Relaxed crystal structures

Li3Pd2H (P-3m1), relaxed in r2SCAN:
{"group": "P-3m1", "cell": {"a": 2.774, "c": 10.649}, "sites": [["Li", "1a", 0, 0, 0], ["Li", "2d", "1/3", "2/3", 0.3903], ["Pd", "2d", "1/3", "2/3", 0.8064], ["H", "1b", 0, 0, 0.5]]}

LiPdH (P4/mmm), relaxed in PBEsol:
{"group": "P4/mmm", "cell": {"a": 2.892, "c": 3.493}, "sites": [["Pd", "1a", 0, 0, 0], ["Li", "1d", 0.5, 0.5, 0.5], ["H", "1b", 0, 0, 0.5]]}

Li2Pd3H3 (I4/mmm), relaxed in r2SCAN:
{"group": "I4/mmm", "cell": {"a": 2.762, "c": 20.533}, "sites": [["Pd", "2a", 0, 0, 0], ["H", "2b", 0, 0, 0.5], ["Li", "4e", 0, 0, 0.4029], ["Pd", "4e", 0, 0, 0.1899], ["H", "4e", 0, 0, 0.3093]]}

Li2PdH3 (I4/mmm), relaxed in r2SCAN:
{"group": "I4/mmm", "cell": {"a": 2.888, "c": 11.713}, "sites": [["Pd", "2a", 0, 0, 0], ["H", "2b", 0, 0, 0.5], ["H", "4e", 0, 0, 0.1566], ["Li", "4e", 0, 0, 0.3391]]}

Li3Pd2H5 (Immm), relaxed in r2SCAN:
{"group": "Immm", "cell": {"a": 2.997, "b": 3.507, "c": 17.187}, "sites": [["H", "2a", 0, 0, 0], ["Li", "2c", 0.5, 0.5, 0], ["Pd", "4i", 0, 0, 0.1007], ["H", "4j", 0.5, 0, 0.402], ["H", "4i", 0, 0, 0.1994], ["Li", "4i", 0, 0, 0.3143]]}

NaLi3Pd2H6 (Pmm2), relaxed in r2SCAN:
{"group": "Pmm2", "cell": {"a": 3.176, "b": 3.555, "c": 10.618}, "sites": [["Pd", "1a", 0, 0, 0], ["H", "1b", 0, 0.5, 0.0031], ["Li", "1d", 0.5, 0.5, 0.1309], ["H", "1a", 0, 0, 0.1565], ["H", "1d", 0.5, 0.5, 0.3146], ["Li", "1a", 0, 0, 0.3377], ["Pd", "1d", 0.5, 0.5, 0.4724], ["H", "1c", 0.5, 0, 0.4714], ["Li", "1a", 0, 0, 0.6015], ["H", "1d", 0.5, 0.5, 0.6299], ["H", "1a", 0, 0, 0.8364], ["Na", "1d", 0.5, 0.5, 0.8356]]}

Li2PdH3 (Pmma), relaxed in r2SCAN:
{"group": "Pmma", "cell": {"a": 3.962, "b": 4.01, "c": 12.234}, "sites": [["Pd", "2e", 0.25, 0, 0.0849], ["Li", "2f", 0.25, 0.5, 0.9135], ["H", "2e", 0.25, 0, 0.9366], ["H", "2f", 0.25, 0.5, 0.1079], ["Pd", "2f", 0.25, 0.5, 0.2566], ["Li", "2e", 0.25, 0, 0.7492], ["H", "2e", 0.25, 0, 0.233], ["H", "2f", 0.25, 0.5, 0.7449], ["Li", "2e", 0.25, 0, 0.4175], ["Li", "2f", 0.25, 0.5, 0.5902], ["H", "2f", 0.25, 0.5, 0.4003], ["H", "2e", 0.25, 0, 0.5749]]}
